Relaxed structures from a DFT study of the Σ7 (111) twist grain boundary in rock-salt MgO

They can include metastable forms and reference structures, such as a clean host or a free molecule. Learned potentials proposed many of the starting structures, and made any amorphous part.

One form of the boundary (105 Mg and 105 O atoms), relaxed in r2SCAN:
210
Lattice="7.8645 0 0 3.9323 6.8109 0 0.5593 -3.5674 36.8103" pbc="T T T"
O 0 0 0
O 5.056 0.973 0
O 2.247 1.946 0
O 7.303 2.919 0
O 4.494 3.892 0
O 9.55 4.865 0
O 6.741 5.838 0
Mg 1.685 0.324 1.214
Mg 6.741 1.297 1.214
Mg 3.932 2.271 1.214
Mg 8.988 3.243 1.214
Mg 6.179 4.216 1.213
Mg 3.37 5.189 1.213
Mg 8.427 6.162 1.213
O 3.371 0.649 2.427
O 8.426 1.621 2.426
O 5.617 2.595 2.426
O 2.808 3.568 2.428
O 7.865 4.541 2.426
O 5.056 5.513 2.428
O 10.112 6.487 2.428
Mg 7.864 -0.001 3.641
Mg 5.053 0.976 3.641
Mg 2.246 1.942 3.641
Mg 7.303 2.919 3.637
Mg 4.493 3.893 3.641
Mg 9.551 4.865 3.641
Mg 6.745 5.839 3.641
O 1.682 0.321 4.851
O 6.743 1.301 4.853
O 3.931 2.275 4.851
O 8.984 3.243 4.853
O 6.181 4.213 4.853
O 3.371 5.189 4.865
O 8.431 6.161 4.851
Mg 6.152 -0.305 6.055
Mg 3.37 0.649 6.094
Mg 8.41 1.62 6.072
Mg 5.624 2.609 6.072
Mg 2.806 3.534 6.055
Mg 7.874 4.527 6.072
Mg 5.086 5.527 6.055
O 7.848 0.001 7.299
O 5.05 1.006 7.25
O 2.221 1.925 7.25
O 7.303 2.919 7.315
O 4.504 3.906 7.299
O 9.557 4.85 7.299
O 6.772 5.826 7.25
Mg 11.235 5.189 8.275
Mg 6.617 1.309 8.543
Mg 9.04 3.131 8.542
Mg 6.252 4.317 8.543
Mg 4.382 -0.813 8.6
Mg 1.598 0.504 8.601
Mg 4.13 2.256 8.6
O 8.041 1.347 9.836
O 5.57 3.065 9.835
O 8.293 4.346 9.835
O 2.281 -0.745 9.894
O 5.121 0.404 9.894
O 2.706 2.289 9.894
O 11.233 5.189 10.1
Mg 8.43 -0.345 11.097
Mg 3.369 0.649 11.088
Mg 3.91 3.574 11.098
Mg 9.564 5.529 11.098
Mg 6.169 1.628 11.161
Mg 8.986 2.584 11.161
Mg 6.75 4.546 11.161
O 3.941 -0.963 12.332
O 6.746 0.027 12.348
O 1.687 0.959 12.332
O 4.479 1.951 12.332
O 7.301 2.919 12.323
O 10.084 3.884 12.348
O 5.075 4.847 12.348
Mg 2.248 -0.647 13.549
Mg 5.052 0.326 13.549
Mg 2.807 2.268 13.549
Mg 11.234 5.19 13.54
Mg 7.866 1.29 13.557
Mg 5.608 3.245 13.557
Mg 8.431 4.223 13.557
O 5.618 -1.295 14.765
O 8.426 -0.326 14.765
O 3.369 0.649 14.765
O 6.176 1.626 14.764
O 8.984 2.591 14.764
O 3.928 3.568 14.765
O 6.744 4.54 14.764
Mg 3.931 -0.972 15.979
Mg 6.739 -0.001 15.977
Mg 9.549 0.972 15.979
Mg 4.492 1.946 15.979
Mg 7.301 2.919 15.979
Mg 10.111 3.892 15.977
Mg 5.054 4.866 15.977
O 7.301 -1.621 17.192
O 2.246 -0.649 17.192
O 5.055 0.325 17.192
O 7.863 1.297 17.192
O 2.807 2.27 17.192
O 5.616 3.244 17.191
O 8.426 4.216 17.191
Mg 5.617 -1.297 18.405
Mg 8.425 -0.325 18.405
Mg 3.369 0.649 18.406
Mg 6.178 1.622 18.405
Mg 8.987 2.595 18.405
Mg 3.931 3.568 18.405
Mg 6.74 4.541 18.405
O 3.931 -0.973 19.619
O 6.74 -0.001 19.619
O 9.549 0.973 19.618
O 4.493 1.947 19.619
O 7.301 2.919 19.618
O 10.11 3.892 19.619
O 5.055 4.865 19.618
Mg 7.302 -1.622 20.833
Mg 2.245 -0.649 20.833
Mg 5.055 0.324 20.832
Mg 7.864 1.297 20.831
Mg 2.807 2.271 20.831
Mg 5.617 3.244 20.833
Mg 8.425 4.216 20.831
O 5.612 -1.297 22.046
O 8.428 -0.324 22.045
O 3.372 0.652 22.046
O 6.18 1.617 22.046
O 8.987 2.595 22.045
O 3.93 3.57 22.045
O 6.739 4.538 22.045
Mg 1.122 -1.946 23.271
Mg 3.925 -0.979 23.253
Mg 6.748 -0.002 23.253
Mg 9.549 0.976 23.261
Mg 4.49 1.954 23.253
Mg 7.304 2.917 23.261
Mg 10.108 3.89 23.261
O 7.281 -1.603 24.462
O 2.272 -0.64 24.463
O 5.055 0.324 24.488
O 7.877 1.293 24.479
O 10.669 2.284 24.479
O 5.61 3.216 24.462
O 8.415 4.206 24.479
Mg 5.606 -1.302 25.649
Mg 3.37 0.66 25.649
Mg 6.187 1.615 25.649
Mg 2.792 -2.286 25.713
Mg 8.446 -0.331 25.713
Mg 8.987 2.595 25.722
Mg 3.926 3.589 25.713
O 1.123 -1.946 26.71
O 9.65 0.955 26.917
O 7.235 2.84 26.916
O 10.075 3.989 26.916
O 4.063 -1.102 26.975
O 6.786 0.179 26.975
O 4.315 1.897 26.975
Mg 8.226 0.988 28.21
Mg 10.758 2.74 28.21
Mg 7.974 4.056 28.211
Mg 6.104 -1.074 28.267
Mg 3.317 0.112 28.268
Mg 5.739 1.934 28.268
Mg 1.121 -1.946 28.535
O 2.799 -1.606 29.512
O 7.852 -0.663 29.512
O 5.053 0.325 29.495
O 4.509 3.242 29.512
O 5.584 -2.582 29.56
O 10.135 1.318 29.56
O 7.306 2.238 29.56
Mg 4.482 -1.284 30.738
Mg 6.732 0.634 30.738
Mg 3.946 1.623 30.738
Mg 8.986 2.595 30.716
Mg 7.27 -2.284 30.755
Mg 9.55 -0.291 30.755
Mg 6.204 3.549 30.755
O 8.986 -1.946 31.945
O 3.925 -2.917 31.959
O 6.175 -0.97 31.957
O 3.372 0 31.957
O 8.425 0.969 31.959
O 5.613 1.943 31.957
O 10.674 2.922 31.959
Mg 5.611 -2.595 33.169
Mg 2.805 -1.622 33.169
Mg 7.863 -0.649 33.169
Mg 5.053 0.325 33.173
Mg 10.11 1.302 33.169
Mg 7.303 2.267 33.169
Mg 4.492 3.245 33.169
O 2.244 -3.243 34.382
O 7.3 -2.269 34.382
O 4.491 -1.297 34.384
O 9.548 -0.325 34.383
O 6.739 0.649 34.384
O 3.93 1.622 34.384
O 8.986 2.595 34.383
Mg 3.929 -2.919 35.597
Mg 8.986 -1.946 35.597
Mg 6.177 -0.973 35.597
Mg 3.368 0 35.597
Mg 8.424 0.973 35.597
Mg 5.615 1.947 35.597
Mg 10.671 2.92 35.597

One form of the boundary (105 Mg and 105 O atoms), relaxed in r2SCAN:
210
Lattice="7.8645 0 0 3.9323 6.8109 0 3.3737 1.2979 36.8102" pbc="T T T"
O 6.46 0.486 0
O 3.651 1.46 0
O 8.707 2.433 0
O 5.898 3.405 0
O 3.09 4.378 0
O 8.146 5.351 0
O 5.337 6.324 0
Mg 8.146 0.811 1.213
Mg 5.336 1.784 1.213
Mg 2.528 2.757 1.214
Mg 7.584 3.73 1.214
Mg 4.775 4.702 1.214
Mg 9.831 5.675 1.214
Mg 7.022 6.649 1.214
O 4.775 0.162 2.426
O 1.965 1.136 2.428
O 7.022 2.108 2.426
O 4.213 3.08 2.428
O 9.27 4.054 2.428
O 6.46 5.027 2.427
O 3.651 6 2.426
Mg 6.46 0.486 3.637
Mg 3.651 1.46 3.641
Mg 8.708 2.433 3.641
Mg 5.903 3.406 3.641
Mg 3.089 4.377 3.641
Mg 8.142 5.355 3.641
Mg 5.335 6.32 3.641
O 8.142 0.81 4.853
O 5.339 1.781 4.853
O 2.528 2.757 4.865
O 7.588 3.728 4.851
O 4.771 4.7 4.851
O 9.832 5.679 4.853
O 7.021 6.653 4.851
Mg 1.963 1.102 6.055
Mg 7.031 2.095 6.072
Mg 4.243 3.095 6.055
Mg 9.242 4.073 6.056
Mg 6.46 5.027 6.094
Mg 11.5 5.999 6.072
Mg 8.714 6.987 6.072
O 5.929 3.393 7.25
O 6.46 0.487 7.315
O 3.661 1.474 7.299
O 8.715 2.417 7.298
O 3.073 4.379 7.298
O 8.14 5.384 7.25
O 5.311 6.303 7.25
Mg 2.527 2.757 8.275
Mg 8.197 0.697 8.543
Mg 5.409 1.885 8.542
Mg 9.707 5.688 8.543
Mg 7.472 3.565 8.601
Mg 4.689 4.881 8.599
Mg 7.22 6.635 8.6
O 4.73 0.632 9.835
O 7.453 1.913 9.835
O 11.134 5.726 9.834
O 5.374 3.633 9.893
O 8.214 4.781 9.894
O 5.798 6.667 9.894
O 2.53 2.757 10.1
Mg 3.07 1.142 11.097
Mg 8.725 3.096 11.097
Mg 3.658 4.033 11.097
Mg 6.462 5.027 11.088
Mg 5.91 2.113 11.161
Mg 9.261 6.007 11.161
Mg 12.078 6.962 11.161
O 6.462 0.487 12.322
O 9.244 1.451 12.348
O 4.235 2.414 12.347
O 7.034 3.416 12.331
O 9.838 4.406 12.347
O 4.78 5.338 12.331
O 7.571 6.329 12.331
Mg 10.394 2.757 13.539
Mg 5.341 3.731 13.549
Mg 8.144 4.705 13.549
Mg 5.9 6.646 13.549
Mg 4.768 0.813 13.557
Mg 7.591 1.79 13.557
Mg 10.958 5.668 13.557
O 3.089 1.135 14.765
O 5.904 2.108 14.764
O 8.71 3.084 14.765
O 3.654 4.052 14.765
O 6.462 5.027 14.765
O 9.269 6.005 14.764
O 12.077 6.97 14.764
Mg 9.271 1.46 15.977
Mg 4.214 2.433 15.977
Mg 7.024 3.406 15.979
Mg 9.832 4.378 15.977
Mg 4.777 5.351 15.979
Mg 7.584 6.325 15.979
Mg 10.394 7.298 15.978
O 4.776 0.812 17.192
O 7.586 1.784 17.191
O 10.394 2.757 17.192
O 5.338 3.73 17.192
O 8.147 4.703 17.192
O 10.955 5.676 17.191
O 5.9 6.649 17.192
Mg 3.091 1.136 18.405
Mg 5.9 2.108 18.405
Mg 8.709 3.081 18.405
Mg 3.653 4.054 18.405
Mg 6.461 5.027 18.406
Mg 9.271 6 18.405
Mg 12.079 6.973 18.405
O 9.271 1.46 19.619
O 4.215 2.433 19.619
O 7.023 3.405 19.619
O 9.832 4.379 19.619
O 4.776 5.352 19.618
O 7.585 6.325 19.619
O 10.394 7.297 19.619
Mg 4.776 0.811 20.832
Mg 7.586 1.784 20.831
Mg 10.394 2.758 20.831
Mg 5.339 3.731 20.833
Mg 8.147 4.702 20.831
Mg 10.956 5.675 20.833
Mg 5.899 6.649 20.833
O 3.094 1.139 22.046
O 5.902 2.104 22.046
O 8.709 3.081 22.045
O 11.516 4.057 22.045
O 6.46 5.025 22.045
O 9.266 6.001 22.046
O 12.082 6.973 22.045
Mg 9.271 1.463 23.262
Mg 4.212 2.441 23.253
Mg 7.026 3.404 23.262
Mg 9.83 4.377 23.262
Mg 4.776 5.352 23.271
Mg 7.58 6.318 23.253
Mg 10.402 7.296 23.253
O 7.599 1.78 24.479
O 10.391 2.771 24.479
O 5.332 3.703 24.463
O 8.137 4.693 24.479
O 10.935 5.695 24.463
O 5.926 6.657 24.463
O 8.709 7.622 24.488
Mg 3.092 1.146 25.649
Mg 5.909 2.102 25.649
Mg 9.26 5.996 25.649
Mg 8.709 3.081 25.722
Mg 11.512 4.076 25.713
Mg 6.446 5.012 25.713
Mg 12.1 6.967 25.713
O 12.641 5.352 26.71
O 9.372 1.442 26.916
O 6.957 3.327 26.917
O 9.797 4.476 26.917
O 4.037 2.383 26.976
O 7.717 6.196 26.975
O 10.44 7.477 26.976
Mg 7.95 1.474 28.211
Mg 10.482 3.228 28.211
Mg 7.699 4.543 28.21
Mg 5.463 2.421 28.267
Mg 9.762 6.224 28.268
Mg 6.974 7.412 28.267
Mg 12.643 5.352 28.535
O 12.098 3.729 29.512
O 6.456 5.692 29.512
O 11.509 6.635 29.512
O 8.71 7.622 29.496
O 9.86 1.805 29.56
O 7.03 2.724 29.56
O 9.241 4.715 29.56
Mg 6.456 1.121 30.738
Mg 3.671 2.11 30.738
Mg 8.71 3.082 30.716
Mg 8.139 6.014 30.738
Mg 5.929 4.035 30.755
Mg 10.927 5.014 30.755
Mg 13.207 7.007 30.755
O 12.643 5.352 31.945
O 8.149 1.456 31.959
O 5.338 2.43 31.957
O 10.399 3.409 31.959
O 7.582 4.381 31.959
O 9.832 6.328 31.957
O 7.029 7.298 31.957
Mg 9.835 1.789 33.169
Mg 7.028 2.754 33.169
Mg 12.081 3.731 33.169
Mg 9.268 4.703 33.169
Mg 6.462 5.676 33.169
Mg 11.52 6.649 33.169
Mg 8.71 7.622 33.173
O 11.519 2.109 34.384
O 8.71 3.082 34.383
O 5.901 4.054 34.382
O 10.957 5.029 34.382
O 8.148 6.001 34.384
O 13.205 6.973 34.382
O 10.396 7.947 34.384
Mg 8.149 1.46 35.597
Mg 5.34 2.433 35.597
Mg 10.396 3.406 35.597
Mg 7.586 4.379 35.597
Mg 12.643 5.352 35.597
Mg 9.834 6.325 35.597
Mg 7.025 7.298 35.597

One form of the boundary (103 Mg and 103 O atoms), relaxed in r2SCAN:
206
Lattice="7.8645 0 0 3.9323 6.8109 0 0.5625 4.2155 36.7783" pbc="T T T"
Mg 0 0 0
Mg 5.055 0.973 0
Mg 2.247 1.946 0.001
Mg 7.303 2.917 0
Mg 4.494 3.894 0
Mg 9.55 4.865 -0.001
Mg 6.742 5.838 0
O 1.685 0.324 1.215
O 6.739 1.296 1.215
O 3.932 2.272 1.215
O 8.987 3.241 1.212
O 6.181 4.216 1.214
O 3.373 5.191 1.212
O 8.425 6.163 1.212
Mg 3.367 0.649 2.43
Mg 8.427 1.619 2.43
Mg 5.617 2.595 2.424
Mg 2.808 3.569 2.424
Mg 7.865 4.54 2.424
Mg 5.057 5.516 2.43
Mg 10.11 6.486 2.424
O 5.046 0.976 3.642
O 2.245 1.947 3.646
O 7.304 2.91 3.642
O 4.501 3.898 3.642
O 9.549 4.865 3.62
O 6.742 5.839 3.646
O 3.932 6.81 3.646
Mg 8.99 3.252 4.849
Mg 3.361 5.187 4.849
Mg 8.432 6.156 4.849
Mg 6.729 1.298 4.853
Mg 3.937 2.28 4.853
Mg 6.184 4.207 4.853
Mg 5.617 7.135 4.873
O 2.821 3.6 6.031
O 7.885 4.514 6.031
O 10.077 6.482 6.031
O 8.438 1.579 6.107
O 5.617 2.595 6.069
O 5.086 5.546 6.106
O 7.258 7.471 6.106
Mg 2.29 2.09 7.224
Mg 6.843 5.729 7.224
Mg 3.786 6.777 7.224
Mg 5.025 0.997 7.32
Mg 7.297 2.881 7.321
Mg 4.529 3.906 7.321
Mg 9.549 4.865 7.374
O 8.956 3.144 8.433
O 3.472 5.212 8.433
O 8.355 6.239 8.433
O 6.712 1.183 8.484
O 3.847 2.353 8.484
O 6.292 4.249 8.483
Mg 2.364 3.159 9.925
Mg 7.733 5.13 9.925
Mg 10.688 6.306 9.926
Mg 4.436 1.223 9.976
Mg 7.396 2.256 9.976
Mg 5.021 4.304 9.976
O 5.618 2.594 11.034
O 8.442 3.575 11.088
O 3.356 4.55 11.088
O 8.987 6.469 11.088
O 2.874 1.672 11.153
O 6.191 5.431 11.153
O 3.856 7.49 11.154
Mg 1.153 1.905 12.284
Mg 9.55 4.864 12.325
Mg 4.514 5.883 12.283
Mg 7.254 6.805 12.283
Mg 3.94 2.924 12.354
Mg 6.742 3.882 12.354
Mg 10.104 7.788 12.354
O 7.3 2.276 13.537
O 2.245 3.246 13.535
O 5.052 4.21 13.537
O 7.868 5.19 13.535
O 10.672 6.158 13.535
O 5.618 7.135 13.532
O 8.433 8.107 13.537
Mg 8.431 3.564 14.746
Mg 3.371 4.546 14.746
Mg 6.179 5.513 14.746
Mg 8.983 6.483 14.746
Mg 3.933 7.459 14.746
Mg 6.741 8.432 14.746
Mg 5.618 2.594 14.763
O 1.124 1.944 15.96
O 3.932 2.918 15.963
O 6.742 3.892 15.963
O 9.55 4.864 15.964
O 4.495 5.838 15.96
O 7.302 6.811 15.96
O 10.112 7.783 15.963
Mg 7.304 2.27 17.177
Mg 2.248 3.243 17.175
Mg 5.056 4.217 17.177
Mg 7.865 5.188 17.175
Mg 2.809 6.162 17.175
Mg 5.618 7.135 17.175
Mg 8.426 8.107 17.177
O 5.618 2.594 18.389
O 8.427 3.567 18.389
O 3.372 4.541 18.389
O 6.18 5.513 18.389
O 8.988 6.486 18.389
O 3.933 7.459 18.389
O 6.741 8.432 18.389
Mg 3.933 2.92 19.602
Mg 6.741 3.892 19.604
Mg 9.551 4.864 19.603
Mg 4.494 5.838 19.604
Mg 7.303 6.809 19.602
Mg 10.111 7.783 19.604
Mg 5.055 8.757 19.602
O 2.247 3.243 20.815
O 5.057 4.216 20.818
O 7.864 5.188 20.818
O 2.809 6.162 20.815
O 5.618 7.134 20.815
O 8.427 8.108 20.815
O 11.235 9.082 20.818
Mg 5.618 2.595 22.032
Mg 8.427 3.567 22.032
Mg 3.376 4.543 22.032
Mg 6.18 5.513 22.032
Mg 8.988 6.481 22.032
Mg 3.928 7.462 22.033
Mg 6.741 8.432 22.016
O 3.926 2.92 23.242
O 6.742 3.892 23.247
O 1.687 4.868 23.244
O 4.491 5.837 23.244
O 7.308 6.816 23.242
O 10.115 7.781 23.244
O 5.059 8.75 23.242
Mg 2.256 3.239 24.424
Mg 5.617 7.144 24.424
Mg 8.419 8.103 24.424
Mg 5.106 4.221 24.495
Mg 7.845 5.144 24.495
Mg 2.809 6.162 24.454
Mg 11.206 9.121 24.495
O 8.503 3.536 25.625
O 6.169 5.595 25.625
O 9.485 9.355 25.625
O 3.372 4.558 25.69
O 9.003 6.477 25.69
O 3.917 7.452 25.69
O 6.742 8.432 25.744
Mg 7.339 6.723 26.802
Mg 4.963 8.77 26.802
Mg 7.924 9.804 26.803
Mg 1.671 4.721 26.853
Mg 4.626 5.897 26.853
Mg 9.995 7.868 26.853
O 4.004 4.787 28.345
O 8.887 5.814 28.345
O 6.067 6.778 28.295
O 3.403 7.882 28.345
O 8.512 8.674 28.295
O 5.648 9.843 28.295
Mg 2.81 6.161 29.404
Mg 7.83 7.12 29.458
Mg 5.063 8.145 29.458
Mg 7.334 10.03 29.458
Mg 8.574 4.249 29.554
Mg 5.516 5.298 29.554
Mg 10.069 8.937 29.554
O 5.101 3.556 30.672
O 2.282 4.545 30.748
O 7.273 5.48 30.672
O 4.474 6.512 30.748
O 9.539 7.427 30.748
O 6.742 8.432 30.71
O 3.921 9.448 30.672
Mg 6.742 3.891 31.905
Mg 3.927 4.87 31.93
Mg 8.998 5.84 31.93
Mg 6.175 6.82 31.926
Mg 3.37 7.774 31.93
Mg 8.422 8.746 31.926
Mg 5.63 9.729 31.926
O 8.427 4.217 33.133
O 5.618 5.188 33.133
O 7.858 7.128 33.137
O 5.055 8.117 33.137
O 10.114 9.08 33.133
O 7.313 10.05 33.137
O 2.81 6.161 33.158
Mg 7.302 5.51 34.348
Mg 3.932 9.407 34.348
Mg 8.992 10.377 34.348
Mg 2.249 4.541 34.354
Mg 4.494 6.486 34.354
Mg 9.551 7.457 34.354
Mg 6.742 8.432 34.354
O 3.934 4.863 35.567
O 8.987 5.836 35.567
O 6.179 6.81 35.564
O 3.372 7.785 35.567
O 8.428 8.755 35.563
O 5.62 9.73 35.564
O 10.674 10.702 35.563

One form of the boundary (98 Mg and 98 O atoms), relaxed in r2SCAN:
196
Lattice="7.8645 0 0 3.9323 6.8109 0 -0.5612 0.324 34.3392" pbc="T T T"
O 3.932 0 0
O 1.122 0.974 -0.001
O 6.179 1.947 0
O 3.37 2.917 0
O 8.426 3.894 0
O 5.617 4.864 0
O 10.675 5.837 0.001
Mg 5.62 0.325 1.214
Mg 2.808 1.298 1.213
Mg 7.863 2.272 1.214
Mg 5.055 3.241 1.214
Mg 10.112 4.216 1.214
Mg 7.304 5.19 1.213
Mg 4.494 6.161 1.213
O 7.302 0.65 2.429
O 4.496 1.621 2.429
O 1.68 2.598 2.427
O 6.74 3.566 2.429
O 3.932 4.534 2.427
O 8.994 5.517 2.427
O 6.179 6.487 2.419
Mg 1.12 0.974 3.633
Mg 6.179 1.946 3.645
Mg 3.363 2.918 3.646
Mg 8.429 3.899 3.646
Mg 5.619 4.862 3.633
Mg 10.678 5.832 3.646
Mg 7.867 6.813 3.633
O 2.797 1.307 4.832
O 7.317 5.195 4.832
O 4.491 6.147 4.832
O 5.629 0.334 4.872
O 7.851 2.275 4.872
O 5.059 3.229 4.872
O 10.112 4.216 4.868
Mg 6.179 6.487 6.012
Mg 7.319 0.646 6.072
Mg 4.484 1.608 6.073
Mg 1.646 2.59 6.082
Mg 6.735 3.583 6.072
Mg 3.955 4.509 6.082
Mg 9.004 5.549 6.082
O 3.872 0.097 7.235
O 1.07 0.872 7.235
O 5.732 4.869 7.235
O 3.321 2.897 7.292
O 8.432 3.946 7.292
O 10.717 5.806 7.292
O 6.179 1.946 7.402
Mg 2.479 1.248 8.465
Mg 7.426 5.499 8.465
Mg 4.701 5.901 8.465
Mg 2.247 4.216 8.585
Mg 6.411 0.373 8.705
Mg 4.701 2.532 8.705
Mg 7.426 2.933 8.705
O 6.179 6.486 9.768
O 5.002 0.749 9.934
O 7.804 1.525 9.934
O 2.853 2.626 9.877
O 5.732 3.563 9.935
O 8.432 4.487 9.877
O 3.321 5.535 9.877
Mg 3.387 0.975 11.097
Mg 9.004 2.883 11.087
Mg 3.956 3.924 11.087
Mg 6.735 4.849 11.097
Mg 9.511 5.842 11.087
Mg 4.484 6.824 11.097
Mg 6.18 1.946 11.158
O 6.729 0.314 12.338
O 1.697 1.288 12.297
O 4.492 2.285 12.338
O 7.318 3.238 12.338
O 2.247 4.216 12.302
O 5.059 5.204 12.297
O 7.851 6.157 12.297
Mg 5.053 0.648 13.537
Mg 7.867 1.619 13.537
Mg 2.814 2.6 13.523
Mg 5.619 3.571 13.537
Mg 8.429 4.533 13.523
Mg 3.363 5.515 13.523
Mg 6.179 6.486 13.525
O 3.37 0.971 14.74
O 8.994 2.916 14.743
O 3.933 3.898 14.742
O 6.74 4.866 14.74
O 9.544 5.835 14.742
O 4.496 6.811 14.74
O 6.18 1.946 14.751
Mg 6.741 0.323 15.957
Mg 1.688 1.297 15.956
Mg 4.494 2.271 15.957
Mg 7.304 3.242 15.957
Mg 2.247 4.216 15.955
Mg 5.055 5.191 15.956
Mg 7.863 6.161 15.956
O 5.055 0.648 17.17
O 7.866 1.62 17.17
O 2.81 2.596 17.17
O 5.618 3.567 17.17
O 8.425 4.539 17.17
O 3.369 5.515 17.169
O 6.18 6.487 17.169
Mg 3.372 0.974 18.384
Mg 6.18 1.944 18.383
Mg 8.989 2.919 18.384
Mg 3.932 3.892 18.382
Mg 6.741 4.864 18.382
Mg 9.548 5.838 18.383
Mg 4.495 6.812 18.382
O 6.739 0.324 19.599
O 1.691 1.3 19.597
O 4.495 2.269 19.599
O 7.303 3.237 19.597
O 2.242 4.219 19.597
O 5.056 5.189 19.589
O 7.865 6.164 19.599
Mg 5.056 0.648 20.814
Mg 7.872 1.62 20.816
Mg 2.807 2.602 20.816
Mg 5.617 3.564 20.803
Mg 8.422 4.535 20.816
Mg 3.369 5.516 20.803
Mg 6.183 6.487 20.803
O 3.385 0.977 22.042
O 6.177 1.931 22.042
O 8.988 2.919 22.038
O 3.918 3.897 22.002
O 6.744 4.849 22.002
O 9.539 5.847 22.042
O 4.506 6.821 22.002
Mg 6.752 0.311 23.242
Mg 4.501 2.285 23.242
Mg 5.056 5.189 23.181
Mg 7.848 6.16 23.242
Mg 1.724 1.293 23.252
Mg 7.28 3.211 23.252
Mg 2.231 4.252 23.252
O 5.504 3.572 24.405
O 3.431 5.61 24.405
O 6.233 6.386 24.405
O 7.914 1.6 24.462
O 2.803 2.648 24.462
O 8.383 4.509 24.462
O 5.056 0.648 24.571
Mg 3.81 4.202 25.635
Mg 6.534 4.603 25.635
Mg 4.824 6.762 25.635
Mg 1.124 2.919 25.754
Mg 6.534 1.234 25.874
Mg 3.81 1.636 25.874
Mg 8.757 5.887 25.874
O 5.056 5.189 26.937
O 0.519 1.329 27.047
O 2.804 3.189 27.047
O 7.914 4.238 27.047
O 5.504 2.266 27.104
O 10.166 6.263 27.104
O 7.364 7.038 27.104
Mg 5.056 0.648 28.327
Mg 2.232 1.586 28.257
Mg 7.28 2.626 28.257
Mg 4.501 3.552 28.267
Mg 9.589 4.544 28.257
Mg 6.752 5.526 28.267
Mg 3.916 6.489 28.267
O 6.744 0.988 29.507
O 3.918 1.94 29.507
O 1.124 2.919 29.471
O 6.177 3.906 29.467
O 3.385 4.86 29.467
O 8.439 5.828 29.507
O 5.607 6.801 29.467
Mg 3.369 0.322 30.706
Mg 0.557 1.303 30.693
Mg 5.617 2.273 30.706
Mg 2.807 3.236 30.693
Mg 7.872 4.217 30.693
Mg 5.056 5.189 30.694
Mg 10.115 6.161 30.706
O 5.056 0.648 31.92
O 2.242 1.618 31.912
O 7.303 2.601 31.912
O 4.495 3.569 31.91
O 9.556 4.537 31.912
O 6.74 5.514 31.91
O 3.934 6.484 31.91
Mg 6.742 0.974 33.126
Mg 3.932 1.945 33.126
Mg 1.124 2.919 33.125
Mg 6.18 3.894 33.125
Mg 3.372 4.863 33.125
Mg 8.428 5.837 33.127
Mg 5.616 6.81 33.125

The cleaved cell (6 Mg and 6 O atoms, net moment 0.8 μB), relaxed in r2SCAN:
12
Lattice="2.8088 -0.973 0 -0.5618 2.919 0 0 0 27.5623" pbc="T T F"
Mg 0.562 1.621 7.238
O 0.001 0 8.407
Mg 1.686 0.324 9.711
O 0.562 1.621 10.835
Mg 0.001 0 12.143
O 1.686 0.324 13.267
Mg 0.562 1.621 14.575
O 0.001 0 15.698
Mg 1.686 0.324 17.007
O 0.562 1.621 18.121
Mg 0.001 0 19.472
O 1.686 0.324 20.325
